Relaxed surfaces of SmRh4B4 (P42/nmc)

Miller indices refer to the conventional cell with roughly a = 5.3 Å, c = 7.5 Å. A slab's termination, or an adsorbate's site, needn't be the most stable one. Unless it was free, the lattice is the bulk crystal's, which may come from another functional.

A (001) slab (16 B, 16 Rh and 4 Sm atoms), relaxed in r2SCAN:
36
Lattice="7.5329 0 0 0 7.5329 0 0 0 22.9254" pbc="T T F"
Sm 3.766 1.883 7.93
B 1.322 0.687 8.855
B 6.211 3.079 8.855
B 4.962 4.328 8.855
B 2.57 6.972 8.855
Rh 6.579 0.978 8.969
Rh 0.953 2.788 8.969
Rh 2.862 4.696 8.969
Rh 4.671 6.603 8.969
B 1.2 4.449 10.274
Rh 6.6 4.717 10.267
Rh 0.933 6.583 10.267
B 6.332 6.85 10.274
B 5.001 0.649 10.504
Rh 2.829 0.946 10.549
Rh 4.704 2.821 10.549
B 2.532 3.117 10.504
Sm 0 1.883 11.463
Sm 3.766 5.65 11.463
B 6.299 4.416 12.421
Rh 0.938 4.712 12.377
Rh 6.595 6.587 12.377
B 1.234 6.884 12.421
B 2.566 0.683 12.651
Rh 4.7 0.95 12.659
Rh 2.833 2.816 12.659
B 4.967 3.084 12.651
Rh 0.905 0.93 13.957
Rh 6.628 2.837 13.957
Rh 4.72 4.745 13.957
Rh 2.813 6.554 13.957
B 6.337 0.561 14.07
B 1.196 3.205 14.07
B 2.444 4.454 14.07
B 5.088 6.846 14.07
Sm 0 5.65 14.995

A (001) slab with H added as an adsorbate (16 B, 1 H, 16 Rh and 4 Sm atoms), relaxed in r2SCAN with the first 19 atoms held:
37
Lattice="7.5329 0 0 0 7.5329 0 0 0 22.9254" pbc="T T F"
Sm 3.766 1.883 6.68
B 1.322 0.687 7.605
B 6.211 3.079 7.605
B 4.962 4.328 7.605
B 2.57 6.972 7.605
Rh 6.579 0.978 7.719
Rh 0.953 2.788 7.719
Rh 2.862 4.696 7.719
Rh 4.671 6.603 7.719
B 1.2 4.449 9.024
Rh 6.6 4.717 9.017
Rh 0.933 6.583 9.017
B 6.332 6.85 9.024
B 5.001 0.649 9.254
Rh 2.829 0.946 9.299
Rh 4.704 2.821 9.299
B 2.532 3.117 9.254
Sm 0 1.883 10.213
Sm 3.766 5.65 10.213
Rh 6.59 6.592 11.127
B 6.298 4.419 11.171
Rh 0.933 4.717 11.189
B 1.23 6.884 11.171
B 2.565 0.682 11.399
Rh 4.689 0.961 11.412
Rh 2.828 2.822 11.41
B 4.967 3.084 11.399
Rh 0.881 0.907 12.695
Rh 6.607 2.814 12.716
Rh 4.742 4.768 12.695
Rh 2.836 6.575 12.716
B 6.304 0.575 12.849
B 1.178 3.16 12.815
B 2.49 4.472 12.815
B 5.075 6.878 12.849
Sm 7.478 5.705 13.733
H 1.786 3.863 13.863

A (001) slab with H added as an adsorbate (16 B, 1 H, 16 Rh and 4 Sm atoms), relaxed in r2SCAN with the first 19 atoms held:
37
Lattice="7.5329 0 0 0 7.5329 0 0 0 22.9254" pbc="T T F"
Sm 3.766 1.883 6.68
B 1.322 0.687 7.605
B 6.211 3.079 7.605
B 4.962 4.328 7.605
B 2.57 6.972 7.605
Rh 6.579 0.978 7.719
Rh 0.953 2.788 7.719
Rh 2.862 4.696 7.719
Rh 4.671 6.603 7.719
B 1.2 4.449 9.024
Rh 6.6 4.717 9.017
Rh 0.933 6.583 9.017
B 6.332 6.85 9.024
B 5.001 0.649 9.254
Rh 2.829 0.946 9.299
Rh 4.704 2.821 9.299
B 2.532 3.117 9.254
Sm 0 1.883 10.213
Sm 3.766 5.65 10.213
Rh 0.921 4.704 11.141
Rh 6.587 6.571 11.141
B 6.288 4.405 11.193
B 1.235 6.884 11.159
B 2.568 0.685 11.4
Rh 4.693 0.95 11.408
Rh 2.833 2.81 11.408
B 4.963 3.08 11.458
Rh 0.896 0.929 12.673
Rh 2.812 6.546 12.673
B 6.329 0.563 12.796
Rh 6.599 2.795 12.822
B 1.165 3.184 12.8
B 2.446 4.446 12.796
Rh 4.678 4.715 12.822
B 5.067 6.815 12.8
Sm 0.056 5.706 13.781
H 5.912 4.029 13.92

A (001) slab with CH3 added as an adsorbate (16 B, 1 C, 3 H, 16 Rh and 4 Sm atoms), relaxed in r2SCAN with the first 19 atoms held:
40
Lattice="7.5329 0 0 0 7.5329 0 0 0 22.9254" pbc="T T F"
Sm 3.766 1.883 6.68
B 1.322 0.687 7.605
B 6.211 3.079 7.605
B 4.962 4.328 7.605
B 2.57 6.972 7.605
Rh 6.579 0.978 7.719
Rh 0.953 2.788 7.719
Rh 2.862 4.696 7.719
Rh 4.671 6.603 7.719
B 1.2 4.449 9.024
Rh 6.6 4.717 9.017
Rh 0.933 6.583 9.017
B 6.332 6.85 9.024
B 5.001 0.649 9.254
Rh 2.829 0.946 9.299
Rh 4.704 2.821 9.299
B 2.532 3.117 9.254
Sm 0 1.883 10.213
Sm 3.766 5.65 10.213
Rh 6.591 6.584 11.113
B 6.292 4.412 11.155
B 1.221 6.878 11.164
Rh 0.939 4.714 11.25
B 2.572 0.669 11.388
Rh 4.685 0.951 11.4
B 4.961 3.072 11.388
Rh 2.831 2.83 11.458
B 2.631 4.587 12.602
Rh 0.885 0.889 12.671
Rh 6.592 2.807 12.678
Rh 4.779 4.766 12.702
Rh 2.889 6.606 12.742
B 6.305 0.567 12.835
B 5.096 6.88 12.87
B 1.202 3.167 13.022
Sm 7.502 5.755 13.755
C 1.347 3.405 14.67
H 2.12 2.715 15.017
H 1.727 4.383 15.031
H 0.437 3.145 15.225

A (001) slab with CH3 added as an adsorbate (16 B, 1 C, 3 H, 16 Rh and 4 Sm atoms), relaxed in r2SCAN with the first 19 atoms held:
40
Lattice="7.5329 0 0 0 7.5329 0 0 0 22.9254" pbc="T T F"
Sm 3.766 1.883 6.68
B 1.322 0.687 7.605
B 6.211 3.079 7.605
B 4.962 4.328 7.605
B 2.57 6.972 7.605
Rh 6.579 0.978 7.719
Rh 0.953 2.788 7.719
Rh 2.862 4.696 7.719
Rh 4.671 6.603 7.719
B 1.2 4.449 9.024
Rh 6.6 4.717 9.017
Rh 0.933 6.583 9.017
B 6.332 6.85 9.024
B 5.001 0.649 9.254
Rh 2.829 0.946 9.299
Rh 4.704 2.821 9.299
B 2.532 3.117 9.254
Sm 0 1.883 10.213
Sm 3.766 5.65 10.213
Rh 6.598 6.598 11.13
B 6.302 4.404 11.161
Rh 0.94 4.727 11.155
B 1.237 6.913 11.181
B 2.509 0.694 11.429
Rh 4.688 0.952 11.413
Rh 2.833 2.815 11.405
B 4.96 3.086 11.396
B 6.377 0.591 12.736
Rh 6.654 2.828 12.675
Rh 4.733 4.73 12.711
Rh 2.829 6.537 12.71
B 1.2 3.169 12.792
B 2.477 4.437 12.79
B 5.103 6.837 12.776
Rh 0.959 0.903 12.903
Sm 7.518 5.683 13.806
C 1.047 0.195 15.002
H 1.716 6.873 15.225
H 0.086 0.065 15.534
H 1.524 1.057 15.465

A (001) slab (16 B, 16 Rh and 4 Sm atoms), relaxed in HSE06+D4 with the first 19 atoms held:
36
Lattice="7.5329 0 0 0 7.5329 0 0 0 22.9254" pbc="T T F"
Sm 3.766 1.883 6.68
B 1.322 0.687 7.605
B 6.211 3.079 7.605
B 4.962 4.328 7.605
B 2.57 6.972 7.605
Rh 6.579 0.978 7.719
Rh 0.953 2.788 7.719
Rh 2.862 4.696 7.719
Rh 4.671 6.603 7.719
B 1.2 4.449 9.024
Rh 6.6 4.717 9.017
Rh 0.933 6.583 9.017
B 6.332 6.85 9.024
B 5.001 0.649 9.254
Rh 2.829 0.946 9.299
Rh 4.704 2.821 9.299
B 2.532 3.117 9.254
Sm 0 1.883 10.213
Sm 3.766 5.65 10.213
B 6.3 4.416 11.121
Rh 0.938 4.711 11.088
Rh 6.595 6.588 11.088
B 1.233 6.883 11.121
B 2.576 0.693 11.363
Rh 4.701 0.948 11.364
Rh 2.832 2.818 11.364
B 4.957 3.073 11.363
Rh 0.908 0.928 12.635
Rh 6.624 2.839 12.635
Rh 4.722 4.741 12.635
Rh 2.811 6.558 12.635
B 6.338 0.565 12.74
B 1.195 3.202 12.74
B 2.448 4.455 12.74
B 5.085 6.845 12.74
Sm 0 5.65 13.656

A (001) slab with H added as an adsorbate (16 B, 1 H, 16 Rh and 4 Sm atoms), relaxed in HSE06+D4 with the first 19 atoms held:
37
Lattice="7.5329 0 0 0 7.5329 0 0 0 22.9254" pbc="T T F"
Sm 3.766 1.883 6.68
B 1.322 0.687 7.605
B 6.211 3.079 7.605
B 4.962 4.328 7.605
B 2.57 6.972 7.605
Rh 6.579 0.978 7.719
Rh 0.953 2.788 7.719
Rh 2.862 4.696 7.719
Rh 4.671 6.603 7.719
B 1.2 4.449 9.024
Rh 6.6 4.717 9.017
Rh 0.933 6.583 9.017
B 6.332 6.85 9.024
B 5.001 0.649 9.254
Rh 2.829 0.946 9.299
Rh 4.704 2.821 9.299
B 2.532 3.117 9.254
Sm 0 1.883 10.213
Sm 3.766 5.65 10.213
B 6.298 4.418 11.118
Rh 0.934 4.716 11.139
Rh 6.594 6.589 11.083
B 1.232 6.885 11.118
B 2.578 0.693 11.359
Rh 4.692 0.958 11.362
Rh 2.826 2.824 11.353
B 4.957 3.072 11.359
Rh 0.888 0.904 12.625
Rh 6.608 2.814 12.639
Rh 4.745 4.762 12.625
Rh 2.836 6.574 12.639
B 1.181 3.156 12.731
B 2.494 4.469 12.731
B 6.309 0.574 12.764
B 5.075 6.874 12.764
Sm 7.47 5.713 13.648
H 1.803 3.847 13.778

A (001) slab with CH3 added as an adsorbate (16 B, 1 C, 3 H, 16 Rh and 4 Sm atoms), relaxed in HSE06+D4 with the first 19 atoms held:
40
Lattice="7.5329 0 0 0 7.5329 0 0 0 22.9254" pbc="T T F"
Sm 3.766 1.883 6.68
B 1.322 0.687 7.605
B 6.211 3.079 7.605
B 4.962 4.328 7.605
B 2.57 6.972 7.605
Rh 6.579 0.978 7.719
Rh 0.953 2.788 7.719
Rh 2.862 4.696 7.719
Rh 4.671 6.603 7.719
B 1.2 4.449 9.024
Rh 6.6 4.717 9.017
Rh 0.933 6.583 9.017
B 6.332 6.85 9.024
B 5.001 0.649 9.254
Rh 2.829 0.946 9.299
Rh 4.704 2.821 9.299
B 2.532 3.117 9.254
Sm 0 1.883 10.213
Sm 3.766 5.65 10.213
B 6.292 4.407 11.101
Rh 6.589 6.576 11.069
B 1.216 6.876 11.111
Rh 0.943 4.714 11.2
B 2.584 0.682 11.348
Rh 4.683 0.945 11.357
Rh 2.828 2.834 11.407
B 4.948 3.054 11.351
B 2.639 4.595 12.52
Rh 0.888 0.878 12.596
Rh 6.582 2.805 12.609
Rh 4.777 4.759 12.629
Rh 2.885 6.603 12.668
B 6.304 0.558 12.755
B 5.094 6.874 12.791
B 1.184 3.145 12.912
Sm 7.478 5.767 13.672
C 1.354 3.405 14.545
H 2.089 2.684 14.911
H 1.783 4.373 14.874
H 0.431 3.206 15.107

A (001) slab with C added as an adsorbate (16 B, 1 C, 16 Rh and 4 Sm atoms), relaxed in r2SCAN with the first 19 atoms held:
37
Lattice="7.5329 0 0 0 7.5329 0 0 0 22.9254" pbc="T T F"
Sm 3.766 1.883 6.68
B 1.322 0.687 7.605
B 6.211 3.079 7.605
B 4.962 4.328 7.605
B 2.57 6.972 7.605
Rh 6.579 0.978 7.719
Rh 0.953 2.788 7.719
Rh 2.862 4.696 7.719
Rh 4.671 6.603 7.719
B 1.2 4.449 9.024
Rh 6.6 4.717 9.017
Rh 0.933 6.583 9.017
B 6.332 6.85 9.024
B 5.001 0.649 9.254
Rh 2.829 0.946 9.299
Rh 4.704 2.821 9.299
B 2.532 3.117 9.254
Sm 0 1.883 10.213
Sm 3.766 5.65 10.213
Rh 0.972 4.678 11.113
Rh 6.629 6.554 11.147
B 6.322 4.399 11.171
B 1.251 6.86 11.171
Rh 4.701 0.948 11.345
B 2.541 0.692 11.375
B 4.958 3.108 11.375
Rh 2.834 2.816 11.45
Rh 0.801 0.788 12.728
Rh 4.862 4.849 12.728
B 6.283 0.538 12.845
Rh 6.346 2.621 12.843
Rh 3.029 6.836 12.843
B 5.112 6.9 12.845
C 1.768 3.882 12.966
B 0.769 2.851 13.097
B 2.799 4.88 13.097
Sm 0.049 5.6 13.767

A (001) slab with C added as an adsorbate (16 B, 1 C, 16 Rh and 4 Sm atoms), relaxed in r2SCAN with the first 19 atoms held:
37
Lattice="7.5329 0 0 0 7.5329 0 0 0 22.9254" pbc="T T F"
Sm 3.766 1.883 6.68
B 1.322 0.687 7.605
B 6.211 3.079 7.605
B 4.962 4.328 7.605
B 2.57 6.972 7.605
Rh 6.579 0.978 7.719
Rh 0.953 2.788 7.719
Rh 2.862 4.696 7.719
Rh 4.671 6.603 7.719
B 1.2 4.449 9.024
Rh 6.6 4.717 9.017
Rh 0.933 6.583 9.017
B 6.332 6.85 9.024
B 5.001 0.649 9.254
Rh 2.829 0.946 9.299
Rh 4.704 2.821 9.299
B 2.532 3.117 9.254
Sm 0 1.883 10.213
Sm 3.766 5.65 10.213
Rh 6.533 6.575 11.111
B 1.244 6.853 11.131
B 6.301 4.396 11.159
Rh 0.909 4.743 11.151
B 2.473 0.727 11.402
Rh 4.639 0.944 11.384
Rh 2.894 2.899 11.371
B 5.041 3.048 11.428
Rh 4.716 4.682 12.747
Rh 2.819 6.616 12.72
Rh 6.843 2.937 12.791
B 2.568 4.579 12.826
B 4.94 6.723 12.777
B 6.081 0.354 12.852
B 1.381 3.422 12.886
Rh 1.45 1.366 13.089
C 7.202 1.008 13.493
Sm 0.05 5.891 13.766

A (001) slab (16 B, 16 Rh and 4 Sm atoms), relaxed in r2SCAN with the first 19 atoms held:
36
Lattice="7.5329 0 0 0 7.5329 0 0 0 22.9254" pbc="T T F"
Sm 3.766 1.883 6.68
B 1.322 0.687 7.605
B 6.211 3.079 7.605
B 4.962 4.328 7.605
B 2.57 6.972 7.605
Rh 6.579 0.978 7.719
Rh 0.953 2.788 7.719
Rh 2.862 4.696 7.719
Rh 4.671 6.603 7.719
B 1.2 4.449 9.024
Rh 6.6 4.717 9.017
Rh 0.933 6.583 9.017
B 6.332 6.85 9.024
B 5.001 0.649 9.254
Rh 2.829 0.946 9.299
Rh 4.704 2.821 9.299
B 2.532 3.117 9.254
Sm 0 1.883 10.213
Sm 3.766 5.65 10.213
Rh 0.937 4.713 11.128
Rh 6.594 6.588 11.131
B 6.297 4.415 11.17
B 1.235 6.885 11.17
B 2.565 0.684 11.402
Rh 4.699 0.951 11.411
Rh 2.833 2.817 11.413
B 4.966 3.084 11.402
Rh 0.903 0.93 12.709
Rh 6.628 2.835 12.709
Rh 4.72 4.746 12.709
Rh 2.814 6.555 12.709
B 6.337 0.564 12.818
B 1.194 3.205 12.819
B 2.444 4.455 12.819
B 5.086 6.845 12.818
Sm 0.002 5.648 13.746

A (001) slab with O added as an adsorbate (16 B, 1 O, 16 Rh and 4 Sm atoms), relaxed in r2SCAN with the first 19 atoms held:
37
Lattice="7.5329 0 0 0 7.5329 0 0 0 22.9254" pbc="T T F"
Sm 3.766 1.883 6.68
B 1.322 0.687 7.605
B 6.211 3.079 7.605
B 4.962 4.328 7.605
B 2.57 6.972 7.605
Rh 6.579 0.978 7.719
Rh 0.953 2.788 7.719
Rh 2.862 4.696 7.719
Rh 4.671 6.603 7.719
B 1.2 4.449 9.024
Rh 6.6 4.717 9.017
Rh 0.933 6.583 9.017
B 6.332 6.85 9.024
B 5.001 0.649 9.254
Rh 2.829 0.946 9.299
Rh 4.704 2.821 9.299
B 2.532 3.117 9.254
Sm 0 1.883 10.213
Sm 3.766 5.65 10.213
Rh 6.595 6.587 11.123
B 6.321 4.41 11.166
Rh 0.939 4.711 11.187
B 1.24 6.862 11.166
B 2.558 0.709 11.387
Rh 4.692 0.958 11.397
Rh 2.824 2.827 11.44
B 4.942 3.092 11.387
Rh 0.883 0.894 12.706
Rh 6.584 2.816 12.686
Rh 4.756 4.767 12.706
Rh 2.834 6.598 12.686
B 6.31 0.564 12.815
B 5.085 6.872 12.812
B 1.173 3.072 12.926
B 2.577 4.477 12.925
Sm 7.523 5.66 13.757
O 1.729 3.921 13.978

A (001) slab with O added as an adsorbate (16 B, 1 O, 16 Rh and 4 Sm atoms), relaxed in r2SCAN with the first 19 atoms held:
37
Lattice="7.5329 0 0 0 7.5329 0 0 0 22.9254" pbc="T T F"
Sm 3.766 1.883 6.68
B 1.322 0.687 7.605
B 6.211 3.079 7.605
B 4.962 4.328 7.605
B 2.57 6.972 7.605
Rh 6.579 0.978 7.719
Rh 0.953 2.788 7.719
Rh 2.862 4.696 7.719
Rh 4.671 6.603 7.719
B 1.2 4.449 9.024
Rh 6.6 4.717 9.017
Rh 0.933 6.583 9.017
B 6.332 6.85 9.024
B 5.001 0.649 9.254
Rh 2.829 0.946 9.299
Rh 4.704 2.821 9.299
B 2.532 3.117 9.254
Sm 0 1.883 10.213
Sm 3.766 5.65 10.213
B 6.316 4.424 11.135
Rh 0.935 4.744 11.146
Rh 6.555 6.589 11.175
B 1.218 6.885 11.182
B 2.565 0.704 11.387
Rh 2.844 2.826 11.406
B 4.934 3.136 11.382
Rh 4.724 0.969 11.526
Rh 6.689 2.963 12.63
B 4.863 6.682 12.568
Rh 1.077 1.075 12.743
Rh 2.73 6.531 12.706
Rh 4.632 4.696 12.762
B 6.422 0.732 12.94
B 1.268 3.243 12.851
B 2.464 4.437 12.912
Sm 7.508 5.675 13.812
O 6.767 0.245 14.152

A (001) slab with C added as an adsorbate (16 B, 1 C, 16 Rh and 4 Sm atoms), relaxed in HSE06+D4 with the first 19 atoms held:
37
Lattice="7.5329 0 0 0 7.5329 0 0 0 22.9254" pbc="T T F"
Sm 3.766 1.883 6.68
B 1.322 0.687 7.605
B 6.211 3.079 7.605
B 4.962 4.328 7.605
B 2.57 6.972 7.605
Rh 6.579 0.978 7.719
Rh 0.953 2.788 7.719
Rh 2.862 4.696 7.719
Rh 4.671 6.603 7.719
B 1.2 4.449 9.024
Rh 6.6 4.717 9.017
Rh 0.933 6.583 9.017
B 6.332 6.85 9.024
B 5.001 0.649 9.254
Rh 2.829 0.946 9.299
Rh 4.704 2.821 9.299
B 2.532 3.117 9.254
Sm 0 1.883 10.213
Sm 3.766 5.65 10.213
B 6.325 4.403 11.122
Rh 0.976 4.674 11.073
Rh 6.635 6.547 11.111
B 1.246 6.857 11.122
B 2.557 0.706 11.337
Rh 4.704 0.946 11.299
B 4.944 3.093 11.337
Rh 2.834 2.816 11.417
Rh 0.799 0.783 12.649
Rh 4.867 4.851 12.649
B 6.285 0.543 12.757
Rh 6.351 2.618 12.763
Rh 3.031 6.831 12.763
B 5.106 6.897 12.757
C 1.771 3.879 12.901
B 0.764 2.859 12.998
B 2.79 4.885 12.998
Sm 0.06 5.589 13.686

A (001) slab with O added as an adsorbate (16 B, 1 O, 16 Rh and 4 Sm atoms), relaxed in HSE06+D4 with the first 19 atoms held:
37
Lattice="7.5329 0 0 0 7.5329 0 0 0 22.9254" pbc="T T F"
Sm 3.766 1.883 6.68
B 1.322 0.687 7.605
B 6.211 3.079 7.605
B 4.962 4.328 7.605
B 2.57 6.972 7.605
Rh 6.579 0.978 7.719
Rh 0.953 2.788 7.719
Rh 2.862 4.696 7.719
Rh 4.671 6.603 7.719
B 1.2 4.449 9.024
Rh 6.6 4.717 9.017
Rh 0.933 6.583 9.017
B 6.332 6.85 9.024
B 5.001 0.649 9.254
Rh 2.829 0.946 9.299
Rh 4.704 2.821 9.299
B 2.532 3.117 9.254
Sm 0 1.883 10.213
Sm 3.766 5.65 10.213
B 6.325 4.409 11.117
Rh 0.938 4.712 11.143
Rh 6.596 6.586 11.084
B 1.24 6.858 11.117
B 2.57 0.72 11.35
B 4.93 3.08 11.35
Rh 4.695 0.954 11.353
Rh 2.823 2.827 11.389
Rh 0.881 0.889 12.627
Rh 6.577 2.816 12.616
Rh 4.76 4.769 12.627
Rh 2.834 6.606 12.616
B 6.31 0.567 12.736
B 5.083 6.873 12.736
B 1.168 3.074 12.841
B 2.576 4.482 12.841
Sm 7.515 5.668 13.676
O 1.723 3.926 13.883

A (001) slab (16 B, 16 Rh and 4 Sm atoms), relaxed in RPBE with the first 18 atoms held:
36
Lattice="5.378 0 0 0 5.378 0 0 0 29.4648" pbc="T T F"
Sm 1.344 4.033 6.652
B 0.467 1.344 7.513
B 2.222 1.344 7.513
Rh 4.033 0.038 7.671
Rh 4.033 2.651 7.671
B 3.097 4.033 9.11
B 4.97 4.033 9.11
Rh 1.344 2.692 9.179
Rh 1.344 5.375 9.179
Sm 4.033 1.344 10.253
Rh 0.009 4.033 11.338
Rh 2.68 4.033 11.338
B 1.344 0.435 11.398
B 1.344 2.254 11.398
Rh 2.698 1.344 12.94
Rh 5.369 1.344 12.94
B 4.033 3.124 12.88
B 4.033 4.943 12.88
Sm 1.344 4.033 14.017
Rh 4.033 0.003 15.111
Rh 4.033 2.686 15.111
B 0.438 1.344 15.163
B 2.251 1.344 15.163
Rh 1.344 2.692 16.722
B 3.12 4.033 16.682
B 4.947 4.033 16.682
Rh 1.344 5.375 16.722
Sm 4.033 1.344 17.761
B 1.344 0.419 18.864
B 1.344 2.27 18.864
Rh 0.029 4.033 18.905
Rh 2.66 4.033 18.905
B 4.033 2.981 20.167
B 4.033 5.086 20.167
Rh 2.69 1.344 20.322
Rh 5.377 1.344 20.322

A (001) slab with H added as an adsorbate (32 B, 1 H, 32 Rh and 8 Sm atoms), relaxed in RPBE with the first 36 atoms held:
73
Lattice="5.378 5.378 0 -5.378 5.378 0 0 0 29.4648" pbc="T T F"
Rh -0.001 1.344 6.651
Rh -2.688 6.722 6.651
Rh -0.001 6.722 6.651
Rh 2.69 6.722 6.651
B -1.344 2.982 6.809
B -1.344 5.085 6.809
B 4.033 5.085 6.809
B -1.344 8.36 6.809
B 1.344 2.27 8.109
Rh -2.717 4.033 8.074
Rh 0.028 4.033 8.074
Rh 2.661 4.033 8.074
B -4.033 5.797 8.109
B 1.344 5.797 8.109
B 1.344 7.648 8.109
Rh 0.028 9.411 8.074
Sm -1.344 1.344 9.207
Sm -1.344 6.722 9.207
Rh 1.344 2.698 10.253
B -2.254 4.033 10.312
B -0.435 4.033 10.312
B 3.124 4.033 10.312
Rh -4.033 5.369 10.253
Rh 1.344 5.369 10.253
Rh 1.344 8.076 10.253
B -0.435 9.411 10.312
B 0.435 1.344 11.794
B -3.124 6.722 11.794
B 0.435 6.722 11.794
B 2.254 6.722 11.794
Rh -1.344 2.68 11.854
Rh -1.344 5.387 11.854
Rh 4.033 5.387 11.854
Rh -1.344 8.058 11.854
Sm -4.033 4.033 12.94
Sm 1.344 4.033 12.94
Rh -0.005 1.346 14.014
Rh -2.684 6.721 14.014
Rh -0.005 6.721 14.014
Rh 2.694 6.724 14.014
B -1.344 3.124 14.065
B -1.344 4.943 14.065
B 4.033 4.941 14.096
B -1.344 8.504 14.096
B 1.341 2.251 15.563
Rh -2.693 4.033 15.619
Rh 0.004 4.033 15.619
B -4.03 5.816 15.563
B 1.341 5.816 15.563
B 1.348 7.629 15.563
Rh 2.683 4.033 15.655
Rh 0.006 9.411 15.655
Sm -1.344 1.348 16.702
Sm -1.344 6.719 16.702
Rh 1.316 2.692 17.795
Rh -4.005 5.375 17.795
Rh 1.316 5.375 17.795
Rh 1.373 8.07 17.795
B -2.266 4.033 17.873
B -0.423 4.033 17.873
B 3.079 4.033 17.852
B -0.39 9.411 17.852
Rh 4.033 5.421 19.26
Rh -1.344 8.024 19.26
Rh -1.344 2.653 19.386
Rh -1.344 5.414 19.386
B 0.471 1.342 19.459
B -3.16 6.725 19.459
B 0.471 6.725 19.459
B 2.218 6.72 19.459
Sm 1.399 4.033 20.327
Sm 1.29 9.411 20.327
H -1.344 4.033 20.561

A (001) slab with H added as an adsorbate (32 B, 1 H, 32 Rh and 8 Sm atoms), relaxed in RPBE with the first 36 atoms held:
73
Lattice="5.378 5.378 0 -5.378 5.378 0 0 0 29.4648" pbc="T T F"
Sm -4.033 4.033 6.652
Sm 1.344 4.033 6.652
B 0.467 1.344 7.513
B -3.156 6.722 7.513
B 0.467 6.722 7.513
B 2.222 6.722 7.513
Rh -1.344 2.651 7.671
Rh -1.344 5.416 7.671
Rh 4.033 5.416 7.671
Rh -1.344 8.029 7.671
B -2.281 4.033 9.11
B -0.408 4.033 9.11
B 3.097 4.033 9.11
B -0.408 9.411 9.11
Rh 1.344 2.692 9.179
Rh -4.033 5.375 9.179
Rh 1.344 5.375 9.179
Rh 1.344 8.07 9.179
Sm -1.344 1.344 10.253
Sm -1.344 6.722 10.253
Rh -2.698 4.033 11.338
Rh 0.009 4.033 11.338
Rh 2.68 4.033 11.338
Rh 0.009 9.411 11.338
B 1.344 2.254 11.398
B -4.033 5.813 11.398
B 1.344 5.813 11.398
B 1.344 7.632 11.398
Rh -0.009 1.344 12.94
B -1.344 3.124 12.88
B -1.344 4.943 12.88
B 4.033 4.943 12.88
Rh -2.68 6.722 12.94
Rh -0.009 6.722 12.94
Rh 2.698 6.722 12.94
B -1.344 8.502 12.88
Sm 1.349 4.033 14.016
Sm 1.34 9.411 14.016
Rh -1.345 2.687 15.109
Rh -1.344 5.38 15.108
Rh 4.033 5.383 15.129
Rh -1.345 8.062 15.129
B 0.435 1.348 15.151
B -3.124 6.719 15.151
B 0.435 6.719 15.151
B 2.254 6.725 15.151
Rh 1.357 2.692 16.71
B -2.264 4.034 16.684
B -0.425 4.034 16.684
B 3.117 4.033 16.705
Rh -4.046 5.375 16.71
Rh 1.358 5.375 16.71
Rh 1.332 8.07 16.71
B -0.427 9.412 16.705
Sm -1.344 1.376 17.763
Sm -1.344 6.691 17.762
B 1.327 2.278 18.856
Rh -2.736 4.034 18.867
Rh 0.047 4.033 18.867
Rh 2.682 4.034 18.921
B -4.017 5.79 18.855
B 1.327 5.79 18.856
B 1.362 7.656 18.856
Rh 0.007 9.412 18.921
B 4.033 5.233 20.083
B -1.344 8.213 20.083
Rh 0.006 1.424 20.317
Rh -2.696 6.644 20.316
Rh 0.007 6.643 20.316
Rh 2.683 6.802 20.317
B -1.344 3.14 20.357
B -1.345 4.928 20.356
H -1.345 4.034 21.397

A (001) slab with CH3 added as an adsorbate (32 B, 1 C, 3 H, 32 Rh and 8 Sm atoms), relaxed in RPBE with the first 36 atoms held:
76
Lattice="5.378 5.378 0 -5.378 5.378 0 0 0 29.4648" pbc="T T F"
Sm -4.033 4.033 6.652
Sm 1.344 4.033 6.652
B 0.467 1.344 7.513
B -3.156 6.722 7.513
B 0.467 6.722 7.513
B 2.222 6.722 7.513
Rh -1.344 2.651 7.671
Rh -1.344 5.416 7.671
Rh 4.033 5.416 7.671
Rh -1.344 8.029 7.671
B -2.281 4.033 9.11
B -0.408 4.033 9.11
B 3.097 4.033 9.11
B -0.408 9.411 9.11
Rh 1.344 2.692 9.179
Rh -4.033 5.375 9.179
Rh 1.344 5.375 9.179
Rh 1.344 8.07 9.179
Sm -1.344 1.344 10.253
Sm -1.344 6.722 10.253
Rh -2.698 4.033 11.338
Rh 0.009 4.033 11.338
Rh 2.68 4.033 11.338
Rh 0.009 9.411 11.338
B 1.344 2.254 11.398
B -4.033 5.813 11.398
B 1.344 5.813 11.398
B 1.344 7.632 11.398
Rh -0.009 1.344 12.94
B -1.344 3.124 12.88
B -1.344 4.943 12.88
B 4.033 4.943 12.88
Rh -2.68 6.722 12.94
Rh -0.009 6.722 12.94
Rh 2.698 6.722 12.94
B -1.344 8.502 12.88
Sm 1.348 4.032 14.016
Sm 1.341 9.41 14.016
Rh -1.345 2.687 15.114
Rh -1.345 5.379 15.105
Rh 4.034 5.386 15.117
Rh -1.344 8.062 15.127
B 0.434 1.354 15.155
B -3.124 6.718 15.154
B 0.435 6.718 15.154
B 2.255 6.732 15.155
Rh 1.37 2.695 16.714
B -2.27 4.035 16.675
B -0.419 4.035 16.674
B 3.128 4.035 16.717
Rh -4.068 5.374 16.699
Rh 1.379 5.374 16.699
Rh 1.318 8.073 16.714
B -0.439 9.412 16.717
Sm -1.345 6.716 17.758
Sm 4.033 6.701 17.781
Rh -2.728 4.052 18.849
Rh 0.038 4.052 18.849
B -4.04 5.823 18.838
B 1.35 5.823 18.839
B 1.38 2.315 18.879
B 1.309 7.693 18.88
Rh 2.669 4.056 18.971
Rh 0.02 9.433 18.973
B -1.345 3.028 20.133
B -1.345 8.244 20.103
B -1.345 5.02 20.175
Rh 0.021 1.403 20.276
Rh -2.69 6.659 20.323
Rh 0 6.659 20.323
Rh 2.668 6.78 20.276
B 4.033 5.019 20.534
C 4.027 4.759 22.148
H -1.379 9.065 22.414
H 3.149 5.219 22.633
H 4.926 5.176 22.632
